Relaxed structures: TiNi12

One point defect at a time was put into TiNi12: Ni vacancy (10-fold site); Ni vacancy (12-fold site). The perfect cell has 26 atoms. Its lattice was held, and the atoms relaxed.

TiNi12 (I4/mmm), spin-polarized, relaxed in PBEsol:
{"group": "I4/mmm", "cell": {"a": 7.945, "c": 4.565}, "sites": [["Ni", "8f", 0.25, 0.25, 0.25], ["Ni", "8i", 0, 0.3499, 0], ["Ni", "8j", 0, 0.2129, 0.5], ["Ti", "2a", 0, 0, 0]]}

A neutral Ni vacancy (10-fold site) in TiNi12 (I4/mmm), 26-atom cell, spin-polarized, relaxed in PBEsol:
25
Lattice="3.9724 -3.9724 2.2825 3.9724 3.9724 -2.2825 3.9724 3.9724 6.8474" pbc="T T T"
Ni 5.898 1.988 -1.128
Ni 1.935 1.931 -1.012
Ni 5.652 4.016 -0.061
Ni 2.781 -0.007 0.038
Ni 5.171 -0.028 0.061
Ni 3.899 2.239 0.123
Ni 5.959 1.986 1.141
Ni 8.018 1.734 2.16
Ni 6.746 4.001 2.221
Ni 3.959 -1.172 2.281
Ni 6.265 -0.044 2.344
Ni 3.986 1.172 2.284
Ti 4.008 3.996 2.345
Ni 6.019 1.984 3.411
Ni 5.959 5.959 3.424
Ni 5.164 0.007 4.527
Ni 3.984 2.277 4.535
Ni 7.979 2.77 4.515
Ni 5.679 3.974 4.564
Ni 7.911 5.175 4.615
Ni 6.01 -1.931 5.577
Ni 5.959 1.986 5.706
Ni 6.238 -0.002 6.848
Ni 7.933 1.695 6.877
Ti 7.91 -0.023 9.068

A neutral Ni vacancy (10-fold site) in TiNi12 (I4/mmm), 26-atom cell, spin-polarized, relaxed in r2SCAN (doubtful):
25
Lattice="3.9836 -3.9836 2.2967 3.9836 3.9836 -2.2967 3.9836 3.9836 6.89" pbc="T T T"
Ni 5.92 1.993 -1.133
Ni 1.959 1.95 -1.04
Ni 5.674 4.035 -0.073
Ni 2.782 -0.004 0.031
Ni 5.177 -0.016 0.063
Ni 3.91 2.247 0.137
Ni 5.975 1.992 1.148
Ni 8.041 1.737 2.16
Ni 6.774 4 2.233
Ni 3.992 -1.177 2.314
Ni 3.975 1.177 2.279
Ni 6.277 -0.051 2.37
Ti 4.029 3.998 2.387
Ni 6.031 1.991 3.43
Ni 5.975 5.975 3.445
Ni 8.007 2.785 4.52
Ni 5.185 0.004 4.562
Ni 4 2.271 4.56
Ni 5.686 3.989 4.594
Ni 7.928 5.182 4.667
Ni 6.008 -1.95 5.633
Ni 5.975 1.992 5.742
Ni 6.265 -0.005 6.889
Ni 7.951 1.713 6.923
Ti 7.922 -0.014 9.097

A neutral Ni vacancy (12-fold site) in TiNi12 (I4/mmm), 26-atom cell, spin-polarized, relaxed in PBEsol:
25
Lattice="3.9724 -3.9724 2.2825 3.9724 3.9724 -2.2825 3.9724 3.9724 6.8474" pbc="T T T"
Ni 5.911 2.018 -1.152
Ni 2.728 0.101 -0.048
Ni 5.899 3.972 0
Ni 3.967 2.632 0.063
Ni 5.974 1.86 1.133
Ni 6.011 -1.775 1.153
Ni 3.986 1.223 2.214
Ni 7.939 1.341 2.219
Ni 6.701 3.871 2.33
Ni 3.986 -1.223 2.351
Ni 5.974 -1.86 3.432
Ni 6.011 1.775 3.412
Ni 9.883 1.955 3.435
Ni 3.979 2.203 4.513
Ni 7.924 2.77 4.52
Ti 7.944 0.038 4.638
Ni 5.639 3.972 4.565
Ni 7.924 5.175 4.61
Ni 5.077 -0.035 4.657
Ni 5.957 1.986 5.701
Ni 9.93 1.986 5.711
Ni 6.298 0 6.847
Ti 3.972 3.934 6.774
Ni 9.049 4.007 6.755
Ni 7.951 1.769 6.899

A neutral Ni vacancy (12-fold site) in TiNi12 (I4/mmm), 26-atom cell, spin-polarized, relaxed in r2SCAN (doubtful):
25
Lattice="3.9836 -3.9836 2.2967 3.9836 3.9836 -2.2967 3.9836 3.9836 6.89" pbc="T T T"
Ni 5.931 2.02 -1.155
Ni 2.765 0.098 -0.049
Ni 5.921 3.984 0
Ni 3.965 2.659 0.057
Ni 5.984 1.894 1.146
Ni 6.023 -1.778 1.157
Ni 3.997 1.22 2.208
Ni 7.949 1.324 2.239
Ni 6.748 3.885 2.345
Ni 3.997 -1.22 2.385
Ni 5.984 -1.894 3.447
Ni 6.023 1.778 3.436
Ni 9.915 1.964 3.451
Ni 3.99 2.222 4.54
Ni 7.942 2.77 4.522
Ni 5.682 3.984 4.593
Ni 5.097 -0.037 4.672
Ti 7.962 0.043 4.667
Ni 7.942 5.197 4.665
Ni 5.969 1.993 5.743
Ni 9.952 1.991 5.741
Ti 3.978 3.941 6.816
Ni 9.081 4.021 6.812
Ni 6.287 0 6.89
Ni 7.974 1.762 6.943
